Relaxed structures: R-3m RbHoS2(0001) on F-43m InP(111)A

4 cells of RbHoS2(0001) on 4 of InP(111)A, with [11-20] along [10-1]; the film is strained by +3.5% and +3.5% in the plane and −2.5% along its normal. The learned potential PET-MAD placed the film on the substrate, for up to three pairs of terminations. DFT then relaxed up to 6 Å on each side of the interface, with the rest of the substrate held and the rest of the film rigid, and the same atoms of each slab alone.

The interface (12 Ho, 28 In, 28 P, 12 Rb and 24 S atoms), relaxed in r2SCAN+rVV10:
104
Lattice="8.3241 0 0 4.162 7.2089 0 0 0 60.48" pbc="T T F"
In 2.091 1.188 7.107
P 10.403 6.006 8.185
P 4.054 2.339 8.401
P 8.445 2.329 8.393
P 6.247 6.134 8.405
In 6.249 3.601 8.917
In 10.407 3.769 9.328
In 8.472 7.128 9.333
In 12.339 7.119 9.329
P 6.243 3.603 11.612
P 2.084 3.61 11.858
P 4.159 7.205 11.856
P 8.328 7.207 11.858
In 2.081 1.202 12.626
In 6.243 1.202 12.626
In 4.162 4.806 12.626
In 8.324 4.806 12.626
P 2.081 1.202 15.175
P 6.243 1.202 15.175
P 4.162 4.806 15.175
P 8.324 4.806 15.175
In 4.162 2.403 16.024
In 8.324 2.403 16.024
In 6.243 6.007 16.024
In 10.405 6.007 16.024
P 4.162 2.403 18.573
P 8.324 2.403 18.573
P 6.243 6.007 18.573
P 10.405 6.007 18.573
In 0 0 19.422
In 4.162 0 19.422
In 2.081 3.604 19.422
In 6.243 3.604 19.422
P 0 0 21.971
P 4.162 0 21.971
P 2.081 3.604 21.971
P 6.243 3.604 21.971
In 2.081 1.202 22.821
In 6.243 1.202 22.821
In 4.162 4.806 22.821
In 8.324 4.806 22.821
P 2.074 1.218 25.383
P 6.257 1.219 25.383
P 4.167 4.799 25.366
P 8.332 4.806 25.392
In 4.163 2.404 26.23
In 6.227 6.017 26.227
In 10.432 6.02 26.234
In 8.326 2.401 26.315
P 5.966 6.194 28.798
P 10.71 6.21 28.805
P 8.315 2.23 28.911
P 4.156 2.401 28.853
In 8.333 6.981 28.891
In 6.351 3.765 29.106
In 10.285 3.773 29.112
Rb 1.95 0.923 31.634
Rb 6.335 0.933 31.641
S 2.046 3.381 33.593
S 6.235 3.384 33.597
S 8.303 6.984 33.596
S 4.142 6.974 33.697
Ho 4.141 2.206 35.005
Ho 8.304 2.207 35.046
Ho 6.23 5.751 35.003
Ho 10.379 5.75 35.002
S 2.075 0.98 36.428
S 6.21 0.98 36.427
S 4.142 4.578 36.433
S 8.305 4.591 36.446
Rb 2.06 3.384 38.733
Rb 6.222 3.384 38.733
Rb 4.141 6.988 38.733
Rb 8.303 6.988 38.733
S 4.141 2.181 41.034
S 8.303 2.181 41.034
S 6.221 5.785 41.034
S 10.383 5.785 41.034
Ho 2.06 0.981 42.442
Ho 6.222 0.981 42.442
Ho 4.141 4.586 42.442
Ho 8.303 4.586 42.442
S 2.061 3.383 43.849
S 6.222 3.383 43.849
S 4.141 6.988 43.849
S 8.304 6.988 43.849
Rb 4.141 2.182 46.149
Rb 8.303 2.182 46.149
Rb 6.222 5.787 46.149
Rb 10.384 5.787 46.149
S 2.058 1 48.434
S 6.22 1 48.434
S 4.139 4.565 48.435
S 8.301 4.565 48.435
Ho 4.139 6.961 49.843
Ho 8.301 6.961 49.843
Ho 2.058 3.406 49.902
Ho 6.22 3.406 49.902
S 4.14 2.163 51.312
S 8.302 2.163 51.312
S 6.223 5.802 51.274
S 10.385 5.802 51.274
Rb 2.059 0.946 53.319
Rb 6.221 0.946 53.319

The strained slab of R-3m RbHoS2(0001) alone (12 Ho, 12 Rb and 24 S atoms), relaxed in r2SCAN+rVV10:
48
Lattice="8.3241 0 0 4.162 7.2089 0 0 0 35.84" pbc="T T F"
Rb 2.059 1.03 7.104
Rb 6.221 1.03 7.104
S 2.057 3.39 9.1
S 6.219 3.39 9.1
S 4.139 7.024 9.062
S 8.301 7.024 9.062
Ho 4.139 2.229 10.518
Ho 8.301 2.229 10.518
Ho 6.221 5.776 10.463
Ho 10.383 5.776 10.463
S 2.059 0.983 11.905
S 6.221 0.983 11.905
S 4.141 4.626 11.901
S 8.303 4.626 11.901
Rb 2.059 3.404 14.212
Rb 6.221 3.404 14.212
Rb 4.14 7.009 14.212
Rb 8.302 7.009 14.212
S 4.139 2.201 16.513
S 8.301 2.201 16.513
S 6.22 5.806 16.513
S 10.382 5.806 16.513
Ho 2.059 1.002 17.921
Ho 6.221 1.002 17.921
Ho 4.14 4.606 17.921
Ho 8.302 4.606 17.921
S 2.059 3.404 19.329
S 6.221 3.404 19.329
S 4.14 7.008 19.329
S 8.302 7.008 19.329
Rb 4.14 2.203 21.629
Rb 8.302 2.203 21.629
Rb 6.221 5.807 21.629
Rb 10.383 5.807 21.629
S 2.057 1.02 23.913
S 6.219 1.02 23.913
S 4.138 4.586 23.915
S 8.3 4.586 23.915
Ho 4.137 6.982 25.322
Ho 8.3 6.982 25.322
Ho 2.057 3.426 25.382
Ho 6.219 3.426 25.382
S 4.139 2.183 26.792
S 8.301 2.183 26.792
S 6.222 5.822 26.754
S 10.384 5.822 26.754
Rb 2.058 0.967 28.799
Rb 6.22 0.967 28.799

The interface (12 Ho, 28 In, 28 P, 12 Rb and 24 S atoms), relaxed in r2SCAN+rVV10:
104
Lattice="8.3241 0 0 4.162 7.2089 0 0 0 60.48" pbc="T T F"
P 4.209 2.432 7.405
P 8.28 2.431 7.401
P 6.242 5.951 7.401
In 0.385 0.223 8.502
In 3.786 0.215 8.495
In 2.081 3.165 8.501
In 6.245 3.604 8.477
P 6.245 3.603 11.039
P 10.407 3.626 11.011
P 8.344 7.197 11.011
P 12.468 7.197 11.012
In 2.082 1.201 11.877
In 6.243 1.217 11.862
In 4.178 4.798 11.862
In 8.311 4.798 11.862
P 2.081 1.202 14.418
P 6.243 1.202 14.418
P 4.162 4.806 14.418
P 8.324 4.806 14.418
In 4.162 2.403 15.267
In 8.324 2.403 15.267
In 6.243 6.007 15.267
In 10.405 6.007 15.267
P 4.162 2.403 17.816
P 8.324 2.403 17.816
P 6.243 6.007 17.816
P 10.405 6.007 17.816
In 0 0 18.666
In 4.162 0 18.666
In 2.081 3.604 18.666
In 6.243 3.604 18.666
P 0 0 21.214
P 4.162 0 21.214
P 2.081 3.604 21.214
P 6.243 3.604 21.214
In 2.081 1.202 22.064
In 6.243 1.202 22.064
In 4.162 4.806 22.064
In 8.324 4.806 22.064
P 2.081 1.202 24.613
P 6.243 1.202 24.613
P 4.162 4.806 24.613
P 8.324 4.806 24.613
In 10.416 6.011 25.444
In 4.183 2.413 25.457
In 8.307 2.394 25.464
In 6.222 5.996 25.56
P 8.175 2.354 28.019
P 10.432 6.008 28.035
In 4.022 0.055 28.116
P 4.408 2.533 28.061
In 2.046 3.456 28.061
P 6.258 5.681 28.136
In 4.345 7.187 28.913
In 6.538 2.585 30.297
P 7.04 0.039 31.125
Rb 3.464 3.924 31.154
Rb 7.827 5.747 31.264
S 7.683 0.732 33.13
S 3.512 0.868 33.392
S 5.582 4.418 33.438
S 9.73 4.382 33.459
Ho 7.649 3.262 34.74
Ho 5.637 6.791 34.726
Ho 9.724 6.798 34.723
Ho 3.502 3.193 34.835
S 1.359 1.965 36.152
S 5.629 1.972 36.164
S 7.67 5.611 36.169
S 3.504 5.658 36.167
Rb 3.501 0.796 38.467
Rb 7.663 0.796 38.467
Rb 5.582 4.4 38.467
Rb 9.744 4.4 38.467
S 3.5 3.197 40.768
S 7.662 3.197 40.768
S 5.581 6.802 40.768
S 9.743 6.802 40.768
Ho 1.42 1.998 42.176
Ho 5.582 1.998 42.176
Ho 3.501 5.602 42.176
Ho 7.663 5.602 42.176
S 3.501 0.795 43.584
S 7.663 0.795 43.584
S 5.582 4.4 43.584
S 9.744 4.4 43.584
Rb 3.501 3.199 45.884
Rb 7.663 3.199 45.884
Rb 5.582 6.803 45.884
Rb 9.744 6.803 45.884
S 1.418 1.977 48.17
S 5.58 1.977 48.17
S 3.499 5.62 48.168
S 7.661 5.62 48.168
Ho 3.499 0.818 49.637
Ho 7.661 0.818 49.637
Ho 5.58 4.373 49.577
Ho 9.742 4.373 49.577
S 3.502 3.214 51.009
S 7.664 3.214 51.009
S 5.581 6.784 51.047
S 9.743 6.784 51.047
Rb 3.5 5.567 53.054
Rb 7.662 5.567 53.054
